Relaxed structures from a DFT study of Se on C's site in SiC (P63mc); 4H polytype, hexagonal (h) C site

They can include metastable forms, forms that only their symmetry keeps from distorting, and reference structures, such as a clean host or a free molecule. Many lattices were held, and may come from another functional.

A supercell with the defect (35 C, 1 Se and 36 Si atoms, charge +2), relaxed in r2SCAN:
72
Lattice="9.228 0 0 4.614 7.9917 0 0 0 10.0714" pbc="T T T"
Si 4.615 2.66 0.006
Si 6.156 5.328 0.006
Si 12.303 5.328 0.006
C 1.564 2.677 1.834
C 7.666 2.677 1.834
C 4.615 7.961 1.834
C 3.076 -0.001 1.893
C 6.154 -0.001 1.893
C 4.615 2.665 1.888
C 3.079 5.325 1.888
C 6.151 5.325 1.888
C 9.229 5.326 1.893
Si 9.229 1.775 2.147
Si 3.085 1.774 2.499
Si 6.145 1.774 2.499
Si 4.615 4.439 2.513
Si 7.688 4.446 2.499
Si 10.77 4.446 2.499
Si 6.158 7.096 2.499
Si 9.229 7.103 2.518
Si 12.3 7.096 2.499
C 3.105 1.771 4.405
C 6.125 1.771 4.405
Se 9.229 1.775 4.393
C 4.615 4.439 4.412
C 7.68 4.465 4.405
C 10.778 4.465 4.405
C 6.17 7.08 4.405
C 9.229 7.103 4.41
C 12.288 7.08 4.405
Si 4.615 2.665 5.039
Si 3.079 5.326 5.039
Si 6.151 5.326 5.04
Si 9.229 5.339 5.048
Si 7.702 7.984 5.048
Si 10.756 7.984 5.048
Si 1.809 2.818 5.157
Si 7.422 2.818 5.157
Si 4.615 7.679 5.157
C 4.615 2.663 6.924
C 3.077 5.327 6.924
C 6.153 5.327 6.924
C 9.229 5.331 6.922
C 7.695 7.988 6.922
C 10.763 7.988 6.922
C 1.56 2.675 6.965
C 7.67 2.675 6.965
C 4.615 7.966 6.965
Si 1.558 0.876 7.56
Si 4.615 0.886 7.563
Si 7.672 0.876 7.56
Si 3.104 3.567 7.589
Si 6.126 3.567 7.589
Si 9.229 3.573 7.56
Si 4.615 6.183 7.589
Si 7.692 6.215 7.563
Si 10.766 6.215 7.563
C 1.542 0.885 9.438
C 7.688 0.885 9.438
C 9.229 3.554 9.438
C 4.615 0.888 9.452
C 3.095 3.561 9.452
C 6.136 3.561 9.452
C 4.615 6.194 9.452
C 7.69 6.214 9.452
C 10.768 6.214 9.452
Si 1.56 2.675 10.018
Si 7.67 2.675 10.018
Si 4.615 7.966 10.018
Si 9.229 5.33 10.07
Si 7.694 7.989 10.07
Si 10.764 7.989 10.07

A supercell with the defect (127 C, 1 Se and 128 Si atoms, charge +2), relaxed in r2SCAN:
256
Lattice="12.304 0 0 6.152 10.6556 0 0 0 20.1428" pbc="T T T"
C 1.564 2.679 1.831
C 10.74 2.68 1.83
C 6.153 10.624 1.83
C 3.075 0.001 1.889
C 6.152 0 1.885
C 9.23 0.001 1.889
C 4.616 2.668 1.878
C 7.687 2.668 1.878
C 3.08 5.328 1.878
C 6.152 5.328 1.88
C 9.223 5.328 1.877
C 12.304 5.327 1.889
C 4.616 7.987 1.878
C 7.688 7.987 1.877
C 10.766 7.992 1.884
C 13.842 7.992 1.884
Si 12.304 1.776 2.143
Si 3.091 1.778 2.495
Si 6.153 1.776 2.505
Si 9.214 1.778 2.495
Si 4.619 4.443 2.508
Si 7.687 4.443 2.508
Si 10.759 4.454 2.495
Si 13.851 4.453 2.495
Si 6.153 7.099 2.508
Si 9.23 7.105 2.505
Si 12.305 7.109 2.513
Si 15.38 7.105 2.505
Si 7.698 9.755 2.495
Si 10.771 9.766 2.513
Si 13.84 9.767 2.513
Si 16.913 9.755 2.495
C 3.123 1.779 4.408
C 6.154 1.772 4.404
C 9.185 1.781 4.408
Se 12.303 1.775 4.399
C 4.62 4.444 4.41
C 7.688 4.444 4.41
C 10.745 4.482 4.406
C 13.867 4.48 4.407
C 6.154 7.1 4.41
C 9.236 7.109 4.404
C 12.307 7.107 4.409
C 15.376 7.108 4.404
C 7.715 9.729 4.406
C 16.9 9.729 4.407
C 10.77 9.769 4.409
C 13.844 9.77 4.41
Si 4.657 2.671 5.042
Si 7.648 2.671 5.042
Si 6.152 5.328 5.042
Si 12.305 5.346 5.049
Si 3.104 5.362 5.042
Si 9.201 5.363 5.042
Si 4.599 7.952 5.042
Si 7.707 7.951 5.042
Si 10.771 7.995 5.04
Si 13.84 7.995 5.039
Si 9.244 10.648 5.049
Si 15.368 10.649 5.049
Si 12.306 10.653 5.039
Si 1.822 2.829 5.159
Si 10.483 2.832 5.159
Si 6.155 10.326 5.159
C 6.153 0 6.923
C 4.618 2.666 6.928
C 7.686 2.666 6.928
C 3.08 5.331 6.928
C 6.152 5.328 6.928
C 9.224 5.331 6.928
C 12.304 5.332 6.925
C 4.614 7.986 6.928
C 7.691 7.986 6.928
C 10.766 7.992 6.923
C 13.843 7.992 6.923
C 9.231 10.654 6.925
C 15.378 10.654 6.925
C 1.561 2.677 6.969
C 10.743 2.679 6.969
C 6.153 10.628 6.969
Si 1.556 0.877 7.576
Si 4.62 0.887 7.566
Si 7.683 0.887 7.565
Si 10.748 0.877 7.576
Si 3.107 3.569 7.605
Si 6.151 3.554 7.571
Si 9.195 3.57 7.605
Si 12.303 3.573 7.576
Si 4.616 6.213 7.571
Si 7.686 6.213 7.572
Si 10.762 6.221 7.566
Si 13.844 6.221 7.566
Si 6.151 8.842 7.605
Si 9.231 8.873 7.566
Si 12.304 8.879 7.561
Si 15.376 8.874 7.566
C 12.302 8.878 9.448
C 1.536 0.886 9.453
C 4.612 0.887 9.451
C 7.688 0.887 9.451
C 10.764 0.886 9.453
C 3.081 3.554 9.472
C 6.15 3.551 9.456
C 9.219 3.555 9.472
C 12.302 3.55 9.453
C 4.612 6.214 9.456
C 7.687 6.214 9.456
C 10.763 6.214 9.451
C 13.841 6.214 9.451
C 6.15 8.869 9.472
C 9.225 8.877 9.451
C 15.379 8.877 9.451
Si 1.538 2.664 10.085
Si 4.619 2.661 10.089
Si 7.683 2.661 10.089
Si 10.764 2.664 10.085
Si 6.151 5.327 10.085
Si 9.226 5.333 10.089
Si 12.303 5.331 10.081
Si 15.38 5.333 10.089
Si 7.694 7.987 10.089
Si 10.766 7.992 10.079
Si 13.84 7.992 10.079
Si 16.912 7.987 10.089
Si 6.151 10.653 10.085
Si 9.23 10.653 10.081
Si 12.303 10.653 10.079
Si 15.376 10.653 10.081
C 0 0 11.962
C 3.076 0 11.961
C 6.152 -0.001 11.96
C 9.228 0 11.96
C 1.538 2.664 11.962
C 4.615 2.663 11.966
C 7.688 2.663 11.966
C 10.766 2.664 11.962
C 6.152 5.328 11.964
C 9.228 5.33 11.966
C 12.304 5.328 11.961
C 15.38 5.33 11.966
C 4.612 7.991 11.966
C 7.692 7.991 11.966
C 10.766 7.992 11.96
C 13.842 7.992 11.96
Si 3.078 1.776 12.593
Si 6.153 1.774 12.595
Si 9.228 1.776 12.593
Si 12.305 1.777 12.593
Si 4.615 4.441 12.595
Si 7.69 4.441 12.595
Si 10.767 4.442 12.593
Si 13.842 4.442 12.593
Si 6.153 7.104 12.595
Si 9.231 7.106 12.595
Si 12.305 7.106 12.592
Si 15.379 7.106 12.595
Si 7.692 9.768 12.593
Si 10.768 9.768 12.592
Si 13.842 9.768 12.592
Si 16.918 9.768 12.593
C 3.078 1.777 14.482
C 6.154 1.776 14.483
C 9.23 1.777 14.482
C 12.306 1.778 14.481
C 4.616 4.442 14.484
C 7.692 4.442 14.484
C 10.769 4.442 14.482
C 13.844 4.442 14.482
C 6.154 7.106 14.484
C 9.232 7.107 14.483
C 12.306 7.107 14.482
C 15.38 7.107 14.483
C 7.693 9.769 14.482
C 10.769 9.769 14.482
C 13.843 9.769 14.482
C 16.919 9.769 14.482
Si 0.001 0 15.098
Si 3.079 0 15.101
Si 6.153 0 15.104
Si 9.228 0 15.101
Si 1.54 2.665 15.099
Si 4.616 2.664 15.101
Si 7.69 2.664 15.101
Si 10.767 2.665 15.099
Si 3.077 5.33 15.101
Si 6.153 5.329 15.103
Si 9.23 5.33 15.101
Si 12.305 5.331 15.101
Si 4.614 7.992 15.101
Si 7.693 7.992 15.101
Si 10.768 7.993 15.104
Si 13.842 7.993 15.104
C 6.153 0 16.993
C 1.54 2.665 16.987
C 4.617 2.663 16.987
C 7.688 2.663 16.987
C 10.765 2.665 16.987
C 6.152 5.328 16.99
C 9.229 5.331 16.987
C 12.304 5.331 16.988
C 15.38 5.331 16.987
C 7.693 7.991 16.987
C 10.767 7.992 16.993
C 13.842 7.992 16.993
C 16.916 7.991 16.987
C 6.152 10.654 16.987
C 9.231 10.654 16.988
C 15.378 10.654 16.988
Si 1.541 0.886 17.601
Si 4.614 0.887 17.615
Si 7.689 0.887 17.616
Si 10.762 0.886 17.602
Si 3.082 3.555 17.601
Si 6.151 3.552 17.613
Si 9.221 3.555 17.601
Si 12.304 3.555 17.601
Si 4.614 6.215 17.613
Si 7.689 6.215 17.613
Si 10.765 6.216 17.615
Si 13.842 6.216 17.615
Si 6.152 8.871 17.601
Si 9.228 8.879 17.615
Si 12.304 8.879 17.619
Si 15.379 8.879 17.615
C 1.539 0.885 19.5
C 4.613 0.887 19.515
C 7.688 0.887 19.515
C 10.762 0.885 19.5
C 3.089 3.559 19.494
C 6.15 3.551 19.511
C 9.211 3.559 19.494
C 12.302 3.553 19.5
C 4.613 6.213 19.511
C 7.687 6.213 19.51
C 10.764 6.214 19.515
C 13.841 6.214 19.515
C 6.15 8.861 19.494
C 9.226 8.878 19.515
C 12.302 8.878 19.517
C 15.379 8.878 19.515
Si 1.56 2.677 20.072
Si 4.618 2.664 20.125
Si 7.684 2.665 20.125
Si 10.742 2.677 20.072
Si 3.079 5.331 20.125
Si 6.151 5.327 20.128
Si 9.223 5.331 20.124
Si 12.303 5.33 20.127
Si 4.612 7.986 20.125
Si 7.691 7.986 20.124
Si 10.766 7.992 20.133
Si 13.84 7.992 20.133
Si 6.151 10.628 20.072
Si 9.23 10.653 20.127
Si 12.303 10.654 20.133
Si 15.377 10.653 20.128

A supercell with the defect (35 C, 1 Se and 36 Si atoms, charge +2), relaxed in HSE06 with r2SCAN's correction to the forces for the k-mesh:
72
Lattice="9.2062 0 0 4.6031 7.9728 0 0 0 10.0483" pbc="T T T"
Si 4.6 2.653 0.001
Si 6.137 5.315 0.001
Si 12.27 5.315 0.001
C 1.561 2.672 1.825
C 7.646 2.672 1.825
C 4.603 7.942 1.825
C 3.068 0 1.884
C 6.138 0 1.884
C 4.604 2.66 1.879
C 3.071 5.313 1.879
C 6.136 5.314 1.88
C 9.207 5.314 1.884
Si 9.209 1.774 2.135
Si 3.08 1.773 2.488
Si 6.133 1.773 2.489
Si 4.606 4.431 2.502
Si 7.672 4.439 2.489
Si 10.747 4.439 2.489
Si 6.145 7.083 2.489
Si 9.209 7.089 2.507
Si 12.273 7.083 2.488
C 3.103 1.774 4.389
C 6.116 1.774 4.389
Se 9.213 1.778 4.378
C 4.61 4.436 4.397
C 7.668 4.461 4.389
C 10.758 4.462 4.39
C 6.162 7.071 4.39
C 9.213 7.093 4.394
C 12.264 7.071 4.389
Si 4.607 2.663 5.022
Si 3.074 5.318 5.022
Si 6.139 5.318 5.022
Si 9.21 5.331 5.031
Si 7.686 7.97 5.032
Si 10.733 7.97 5.032
Si 1.808 2.817 5.141
Si 7.405 2.817 5.141
Si 4.606 7.665 5.141
C 1.557 2.67 6.946
C 4.604 2.658 6.902
C 7.652 2.67 6.946
C 3.07 5.316 6.902
C 6.139 5.316 6.902
C 9.207 5.32 6.902
C 4.604 7.949 6.946
C 7.677 7.971 6.902
C 10.738 7.971 6.902
Si 1.552 0.873 7.538
Si 4.602 0.883 7.541
Si 7.651 0.873 7.538
Si 9.205 3.563 7.538
Si 7.671 6.2 7.541
Si 10.738 6.2 7.541
Si 3.095 3.558 7.567
Si 6.108 3.558 7.567
Si 4.602 6.167 7.567
C 1.531 0.879 9.413
C 4.597 0.882 9.425
C 7.663 0.879 9.413
C 3.081 3.549 9.425
C 6.113 3.549 9.425
C 9.2 3.542 9.413
C 4.597 6.175 9.425
C 7.665 6.195 9.425
C 10.736 6.195 9.425
Si 1.553 2.668 9.989
Si 7.647 2.668 9.989
Si 9.203 5.317 10.042
Si 4.6 7.946 9.989
Si 7.672 7.969 10.042
Si 10.735 7.969 10.042

A supercell with the defect (35 C, 1 Se and 36 Si atoms, charge +2), relaxed in PBEsol with r2SCAN's correction to the forces for the k-mesh:
72
Lattice="9.2371 0 0 4.6185 7.9995 0 0 0 10.0796" pbc="T T T"
Si 4.615 2.661 0.002
Si 6.158 5.333 0.002
Si 12.31 5.333 0.002
C 1.568 2.682 1.831
C 7.67 2.683 1.831
C 4.619 7.966 1.831
C 3.079 0 1.89
C 6.159 0 1.89
C 4.619 2.669 1.885
C 3.082 5.331 1.885
C 6.156 5.331 1.885
C 9.238 5.332 1.89
Si 9.24 1.78 2.135
Si 3.09 1.779 2.496
Si 6.153 1.779 2.496
Si 4.622 4.446 2.51
Si 7.698 4.453 2.496
Si 10.783 4.453 2.496
Si 6.166 7.106 2.496
Si 9.24 7.113 2.515
Si 12.314 7.106 2.496
C 3.115 1.778 4.401
C 6.136 1.778 4.402
Se 9.244 1.784 4.39
C 4.625 4.451 4.41
C 7.695 4.479 4.402
C 10.793 4.479 4.402
C 6.184 7.095 4.402
C 9.244 7.117 4.408
C 12.304 7.096 4.401
Si 4.622 2.672 5.038
Si 3.084 5.336 5.038
Si 6.16 5.336 5.038
Si 9.241 5.349 5.047
Si 7.712 7.997 5.047
Si 10.77 7.997 5.047
Si 1.818 2.829 5.159
Si 7.427 2.829 5.159
Si 4.622 7.687 5.16
C 4.62 2.666 6.924
C 3.079 5.334 6.924
C 6.16 5.333 6.924
C 9.238 5.338 6.924
C 7.703 7.997 6.924
C 10.774 7.997 6.923
C 1.561 2.678 6.971
C 7.679 2.678 6.971
C 4.62 7.976 6.971
Si 1.557 0.876 7.562
Si 4.617 0.885 7.564
Si 7.677 0.876 7.562
Si 3.106 3.57 7.59
Si 6.128 3.57 7.59
Si 9.236 3.575 7.562
Si 4.617 6.187 7.59
Si 7.697 6.22 7.564
Si 10.774 6.22 7.564
C 1.536 0.882 9.443
C 7.689 0.882 9.443
C 9.231 3.554 9.443
C 4.612 0.885 9.455
C 3.092 3.561 9.455
C 6.133 3.561 9.455
C 4.612 6.195 9.455
C 7.69 6.216 9.455
C 10.772 6.216 9.455
Si 1.558 2.677 10.02
Si 7.673 2.677 10.02
Si 4.615 7.972 10.02
Si 9.234 5.335 10.074
Si 7.697 7.996 10.074
Si 10.77 7.996 10.074
